Relaxed structures: I-4 Cu2ZnSnS4(100) on P42/nmc ZrO2(100)

1 cell of Cu2ZnSnS4(100) on 3 of ZrO2(100), with [010] along [001]; the film is strained by +0.2% and −3.6% in the plane and +2.4% along its normal. The learned potential PET-MAD placed the film on the substrate, for up to three pairs of terminations. DFT then relaxed up to 6 Å on each side of the interface, with the rest of the substrate held and the rest of the film rigid, and the same atoms of each slab alone.

The interface (18 Cu, 66 O, 36 S, 9 Sn, 9 Zn and 33 Zr atoms), relaxed in r2SCAN+rVV10:
171
Lattice="0 5.2012 0 -10.7875 0 0 0 0 60.48" pbc="T T F"
O -8.991 0.977 7.269
O -5.395 0.977 7.269
O -1.799 0.977 7.269
O -8.99 3.428 7.324
O -5.395 3.428 7.324
O -1.799 3.428 7.324
Zr -7.192 2.107 7.608
Zr -3.596 2.107 7.608
Zr 0 2.107 7.608
Zr -8.989 4.759 8.873
Zr -5.393 4.759 8.873
Zr -1.797 4.759 8.873
O -10.786 0.749 9.127
O -7.19 0.749 9.127
O -3.594 0.749 9.127
O -7.193 3.389 9.161
O -3.597 3.389 9.161
O -0.001 3.389 9.161
O -8.992 4.185 10.937
O -5.396 4.185 10.937
O -1.8 4.185 10.937
O -8.989 1.598 11.092
O -5.393 1.598 11.092
O -1.797 1.598 11.092
Zr -10.785 2.546 11.095
Zr -7.189 2.546 11.095
Zr -3.593 2.546 11.095
Zr -8.99 0 12.779
Zr -5.394 0 12.779
Zr -1.798 0 12.779
O -7.192 1.041 12.779
O -3.596 1.041 12.779
O 0 1.041 12.779
O -7.192 3.642 12.779
O -3.596 3.642 12.779
O 0 3.642 12.779
O -8.99 1.559 14.577
O -5.394 1.559 14.577
O -1.798 1.559 14.577
Zr -7.192 2.601 14.577
Zr -3.596 2.601 14.577
Zr 0 2.601 14.577
O -8.99 4.16 14.577
O -5.394 4.16 14.577
O -1.798 4.16 14.577
Zr -8.99 0 16.375
Zr -5.394 0 16.375
Zr -1.798 0 16.375
O -7.192 1.041 16.375
O -3.596 1.041 16.375
O 0 1.041 16.375
O -7.192 3.642 16.375
O -3.596 3.642 16.375
O 0 3.642 16.375
O -8.99 1.559 18.173
O -5.394 1.559 18.173
O -1.798 1.559 18.173
Zr -7.192 2.601 18.173
Zr -3.596 2.601 18.173
Zr 0 2.601 18.173
O -8.99 4.16 18.173
O -5.394 4.16 18.173
O -1.798 4.16 18.173
Zr -8.99 0 19.971
Zr -5.394 0 19.971
Zr -1.798 0 19.971
O -7.192 1.041 19.971
O -3.596 1.041 19.971
O 0 1.041 19.971
O -7.192 3.642 19.971
O -3.596 3.642 19.971
O 0 3.642 19.971
O -8.991 1.598 21.658
O -5.392 1.589 21.68
O -1.8 1.589 21.674
Zr -7.192 2.547 21.669
Zr -0.002 2.547 21.664
Zr -3.594 2.552 21.678
O -8.985 4.187 21.808
O -5.393 4.178 21.81
O -1.806 4.179 21.809
O -10.78 0.805 23.599
O -7.211 0.802 23.594
O -3.591 0.786 23.627
O -10.781 3.441 23.57
O -7.2 3.438 23.588
O -3.595 3.43 23.605
Zr -8.995 4.8 23.856
Zr -5.39 4.803 23.851
Zr -1.8 4.803 23.858
Zr -7.203 2.147 25.131
Zr -0.007 2.159 25.125
Zr -3.605 2.145 25.179
O -5.418 1.015 25.434
O -9.01 3.468 25.407
O -5.407 3.477 25.412
O -1.757 3.47 25.399
O -8.986 1.001 25.491
O -1.782 1.003 25.473
S -6.906 4.565 27.847
S -3.396 2.435 27.968
Sn -5.257 3.382 29.074
Cu -3.215 0.93 29.493
Zn -7.566 0.507 29.591
Cu -10.785 3.346 30.308
S -1.479 1.9 30.717
S -6.647 2.139 30.798
S -9.289 4.747 30.801
S -4.091 4.682 30.85
Cu -7.997 3.395 32.144
Zn -2.71 3.357 32.125
Cu -5.391 0.82 32.161
Sn -10.754 0.811 32.302
S -3.95 1.969 33.53
S -6.727 4.732 33.498
S -9.285 2.207 33.623
S -1.371 4.563 33.641
Zn -8.043 0.766 34.948
Cu -2.62 0.764 34.943
Cu -10.731 3.366 34.953
Sn -5.328 3.371 34.953
S -1.337 2.112 36.259
S -9.332 4.579 36.292
S -6.726 2.011 36.4
S -3.933 4.765 36.369
Sn -10.721 0.77 37.715
Cu -5.337 0.765 37.715
Cu -8.014 3.365 37.705
Zn -2.65 3.367 37.71
S -6.73 4.712 39.021
S -3.938 1.978 39.054
S -9.327 2.164 39.131
S -1.332 4.612 39.162
Zn -8.043 0.766 40.472
Cu -2.62 0.764 40.467
Cu -10.731 3.366 40.477
Sn -5.328 3.371 40.477
S -1.337 2.112 41.783
S -9.332 4.579 41.816
S -6.726 2.011 41.924
S -3.933 4.765 41.893
Sn -10.721 0.77 43.239
Cu -5.337 0.765 43.239
Cu -8.014 3.365 43.229
Zn -2.65 3.367 43.234
S -6.73 4.712 44.545
S -3.938 1.978 44.579
S -9.327 2.164 44.656
S -1.332 4.612 44.686
Zn -8.043 0.766 45.996
Cu -2.62 0.764 45.991
Cu -10.731 3.366 46.001
Sn -5.328 3.371 46.002
S -1.355 2.144 47.307
S -9.299 4.536 47.331
S -6.719 1.995 47.44
S -3.94 4.769 47.412
Sn -10.742 0.728 48.701
Cu -5.36 0.748 48.793
Cu -7.991 3.339 48.778
Zn -2.703 3.358 48.796
S -4.04 2.049 50.117
S -6.639 4.593 50.105
S -9.239 1.988 50.169
S -1.492 4.793 50.247
Cu -10.776 3.361 50.595
Zn -7.487 1.007 51.37
Cu -3.203 0.541 51.471
Sn -5.242 3.403 51.84
S -6.851 2.173 53.09
S -3.729 4.559 53.176

The strained slab of I-4 Cu2ZnSnS4(100) alone (18 Cu, 36 S, 9 Sn and 9 Zn atoms), relaxed in r2SCAN+rVV10:
72
Lattice="0 5.2012 0 -10.7875 0 0 0 0 40.32" pbc="T T F"
S -3.724 2.171 7.471
S -6.858 4.561 7.559
Sn -5.258 3.315 8.801
Cu -3.242 0.973 9.187
Zn -7.51 0.518 9.282
Cu -10.779 3.345 10.017
S -1.505 1.915 10.367
S -6.665 2.139 10.536
S -4.072 4.667 10.529
S -9.28 4.756 10.469
Cu -5.378 0.792 11.843
Zn -2.717 3.35 11.825
Cu -8.033 3.403 11.851
Sn -10.771 0.813 11.954
S -3.959 1.96 13.219
S -6.736 4.728 13.187
S -9.311 2.193 13.309
S -1.374 4.566 13.321
Zn -8.06 0.756 14.634
Cu -2.636 0.754 14.629
Cu -10.747 3.356 14.639
Sn -5.344 3.361 14.64
S -1.353 2.102 15.945
S -9.348 4.569 15.979
S -6.742 2.001 16.086
S -3.949 4.755 16.056
Sn -10.738 0.76 17.402
Cu -5.353 0.756 17.402
Cu -8.03 3.355 17.391
Zn -2.666 3.357 17.396
S -3.954 1.969 18.741
S -6.747 4.702 18.707
S -9.343 2.155 18.818
S -1.348 4.602 18.848
Zn -8.06 0.756 20.158
Cu -2.636 0.754 20.153
Cu -10.747 3.356 20.164
Sn -5.344 3.361 20.164
S -1.353 2.102 21.469
S -9.348 4.569 21.503
S -6.742 2.001 21.61
S -3.949 4.755 21.58
Sn -10.738 0.76 22.926
Cu -5.353 0.756 22.926
Cu -8.03 3.355 22.915
Zn -2.666 3.357 22.92
S -6.747 4.702 24.231
S -3.954 1.969 24.265
S -9.343 2.155 24.342
S -1.348 4.602 24.372
Zn -8.06 0.756 25.682
Cu -2.636 0.754 25.677
Cu -10.747 3.356 25.688
Sn -5.344 3.361 25.688
S -1.371 2.134 26.993
S -9.315 4.526 27.017
S -6.735 1.985 27.126
S -3.956 4.759 27.098
Sn -10.758 0.718 28.387
Cu -5.376 0.738 28.479
Cu -8.007 3.329 28.464
Zn -2.719 3.348 28.482
S -4.056 2.039 29.804
S -6.655 4.583 29.791
S -9.256 1.978 29.855
S -1.508 4.784 29.933
Cu -0.005 3.352 30.282
Zn -7.503 0.997 31.056
Cu -3.219 0.531 31.157
Sn -5.259 3.393 31.526
S -6.867 2.163 32.776
S -3.745 4.549 32.862

The interface (18 Cu, 66 O, 36 S, 9 Sn, 9 Zn and 33 Zr atoms), relaxed in r2SCAN+rVV10:
171
Lattice="0 5.2012 0 -10.7875 0 0 0 0 60.48" pbc="T T F"
O -8.991 0.977 7.653
O -5.395 0.977 7.653
O -1.799 0.977 7.653
O -8.99 3.428 7.708
O -5.395 3.428 7.708
O -1.799 3.428 7.708
Zr -7.192 2.107 7.992
Zr -3.596 2.107 7.992
Zr 0 2.107 7.992
Zr -8.989 4.759 9.258
Zr -5.393 4.759 9.258
Zr -1.797 4.759 9.258
O -10.786 0.749 9.512
O -7.19 0.749 9.512
O -3.594 0.749 9.512
O -7.193 3.389 9.545
O -3.597 3.389 9.545
O -0.001 3.389 9.545
O -8.992 4.185 11.322
O -5.396 4.185 11.322
O -1.8 4.185 11.322
O -8.989 1.598 11.476
O -5.393 1.598 11.476
O -1.797 1.598 11.476
Zr -10.785 2.546 11.479
Zr -7.189 2.546 11.479
Zr -3.593 2.546 11.479
Zr -8.99 0 13.164
Zr -5.394 0 13.164
Zr -1.798 0 13.164
O -7.192 1.041 13.164
O -3.596 1.041 13.164
O 0 1.041 13.164
O -7.192 3.642 13.164
O -3.596 3.642 13.164
O 0 3.642 13.164
O -8.99 1.559 14.962
O -5.394 1.559 14.962
O -1.798 1.559 14.962
Zr -7.192 2.601 14.962
Zr -3.596 2.601 14.962
Zr 0 2.601 14.962
O -8.99 4.16 14.962
O -5.394 4.16 14.962
O -1.798 4.16 14.962
Zr -8.99 0 16.76
Zr -5.394 0 16.76
Zr -1.798 0 16.76
O -7.192 1.041 16.76
O -3.596 1.041 16.76
O 0 1.041 16.76
O -7.192 3.642 16.76
O -3.596 3.642 16.76
O 0 3.642 16.76
O -8.99 1.559 18.557
O -5.394 1.559 18.557
O -1.798 1.559 18.557
Zr -7.192 2.601 18.557
Zr -3.596 2.601 18.557
Zr 0 2.601 18.557
O -8.99 4.16 18.557
O -5.394 4.16 18.557
O -1.798 4.16 18.557
Zr -8.99 0 20.355
Zr -5.394 0 20.355
Zr -1.798 0 20.355
O -7.192 1.041 20.355
O -3.596 1.041 20.355
O 0 1.041 20.355
O -7.192 3.642 20.355
O -3.596 3.642 20.355
O 0 3.642 20.355
O -8.993 1.644 21.976
O -5.395 1.613 21.976
Zr -7.187 2.53 22.052
Zr -3.641 2.606 22.133
O -1.763 4.151 22.122
Zr -10.758 2.627 22.155
O -9.115 4.197 22.218
O -5.33 4.173 22.201
O -1.795 1.526 22.283
Zr -1.827 0.066 23.894
O -7.169 0.89 23.871
O -10.624 0.959 23.919
O -3.744 1.004 23.891
O -7.228 3.51 23.897
O -3.456 3.637 24
O -0.173 3.618 24.16
Zr -8.985 4.806 24.228
Zr -5.392 4.909 24.195
O -1.795 1.489 25.466
Zr -7.148 2.205 25.477
Zr -3.705 2.34 25.62
Zr -10.558 2.128 25.651
O -5.49 3.56 25.688
O -8.846 0.969 25.804
O -8.924 3.468 25.782
O -5.444 1.073 25.852
O -2.603 4.006 26.408
S -3.131 3.511 27.906
S -0.155 1.257 28.016
Sn -9.345 4.796 29.093
Zn -1.465 2.596 29.31
Cu -3.968 4.928 29.336
Cu -7.473 3.039 29.916
S -2.991 1.304 30.54
S -5.736 4.166 30.528
S -8.528 1.355 30.725
S -0.363 4.023 30.68
Cu -1.669 0.121 31.99
Cu -9.834 2.73 31.982
Sn -4.386 2.687 31.987
Zn -7.122 0.167 32.06
S -0.408 1.461 33.323
S -8.399 3.908 33.351
S -3.008 4.096 33.401
S -5.774 1.373 33.478
Sn -9.791 0.106 34.768
Cu -4.407 0.101 34.768
Cu -7.083 2.7 34.758
Zn -1.719 2.703 34.762
S -3.008 1.314 36.107
S -5.8 4.048 36.074
S -8.396 1.5 36.184
S -0.402 3.947 36.215
Zn -7.113 0.102 37.525
Cu -1.689 0.1 37.52
Cu -9.8 2.702 37.53
Sn -4.397 2.706 37.53
S -0.406 1.447 38.836
S -8.402 3.915 38.869
S -3.002 4.101 38.946
S -5.796 1.347 38.977
Sn -9.791 0.106 40.292
Cu -4.407 0.101 40.292
Cu -7.083 2.7 40.282
Zn -1.719 2.703 40.286
S -3.008 1.314 41.631
S -5.8 4.048 41.598
S -8.396 1.5 41.708
S -0.402 3.947 41.739
Zn -7.113 0.102 43.049
Cu -1.689 0.1 43.044
Cu -9.8 2.702 43.054
Sn -4.397 2.706 43.054
S -0.406 1.447 44.36
S -8.402 3.915 44.393
S -5.796 1.347 44.501
S -3.002 4.101 44.47
Sn -9.791 0.106 45.816
Cu -4.407 0.101 45.816
Cu -7.083 2.7 45.806
Zn -1.719 2.703 45.811
S -2.999 1.277 47.147
S -5.81 4.043 47.138
S -8.352 1.478 47.237
S -0.415 3.968 47.236
Cu -9.773 2.743 48.494
Sn -4.406 2.659 48.549
Zn -7.135 0.034 48.638
Cu -1.675 0.094 48.617
S -0.335 1.486 49.794
S -2.986 3.992 49.947
S -8.595 4.051 49.96
S -5.671 1.23 50.139
Cu -7.42 2.396 50.676
Cu -3.762 0.516 51.132
Zn -1.585 2.701 51.299
Sn -9.536 0.669 51.511
S -0.828 4.615 52.619
S -2.318 0.925 52.732

The strained slab of I-4 Cu2ZnSnS4(100) alone (18 Cu, 36 S, 9 Sn and 9 Zn atoms), relaxed in r2SCAN+rVV10:
72
Lattice="0 5.2012 0 -10.7875 0 0 0 0 38.4" pbc="T T F"
S -1.143 0.879 6.829
S -2.613 4.527 6.771
Sn -9.823 4.757 7.844
Zn -1.856 2.729 8.184
Cu -4.015 4.918 8.384
Cu -7.401 2.767 9.023
S -5.86 4.186 9.411
S -8.843 1.3 9.511
S -3.192 1.412 9.574
S -0.539 3.912 9.649
Cu -1.837 0.107 10.871
Zn -7.375 0.18 10.88
Cu -9.975 2.674 10.959
Sn -4.598 2.738 10.994
S -0.607 1.442 12.254
S -8.575 3.92 12.258
S -6.018 1.346 12.376
S -3.182 4.138 12.356
Sn -9.991 0.105 13.695
Cu -4.607 0.1 13.695
Cu -7.283 2.7 13.684
Zn -1.92 2.702 13.689
S -3.208 1.313 15.034
S -6 4.047 15.001
S -8.596 1.499 15.111
S -0.602 3.947 15.141
Cu -1.889 0.099 16.446
Zn -7.313 0.101 16.451
Cu -10.001 2.701 16.457
Sn -4.597 2.705 16.457
S -0.606 1.447 17.762
S -8.602 3.914 17.796
S -5.996 1.346 17.903
S -3.203 4.1 17.873
Sn -9.991 0.105 19.219
Cu -4.607 0.1 19.219
Cu -7.283 2.7 19.208
Zn -1.92 2.702 19.213
S -6 4.047 20.524
S -3.208 1.313 20.558
S -8.596 1.499 20.635
S -0.602 3.947 20.665
Zn -7.313 0.101 21.975
Cu -1.889 0.099 21.97
Cu -10.001 2.701 21.981
Sn -4.597 2.705 21.981
S -0.606 1.447 23.287
S -8.602 3.914 23.32
S -5.996 1.346 23.427
S -3.203 4.1 23.397
Sn -9.991 0.105 24.743
Cu -4.607 0.1 24.743
Cu -7.283 2.7 24.732
Zn -1.92 2.702 24.737
S -3.199 1.276 26.073
S -6.01 4.042 26.064
S -8.553 1.477 26.164
S -0.615 3.967 26.162
Cu -9.974 2.742 27.42
Cu -1.875 0.093 27.543
Sn -4.607 2.658 27.476
Zn -7.335 0.033 27.564
S -0.535 1.485 28.721
S -3.186 3.991 28.874
S -8.795 4.05 28.887
S -5.871 1.229 29.065
Cu -7.621 2.395 29.603
Cu -3.962 0.515 30.058
Zn -1.785 2.7 30.225
Sn -9.736 0.668 30.438
S -1.028 4.614 31.545
S -2.519 0.924 31.659
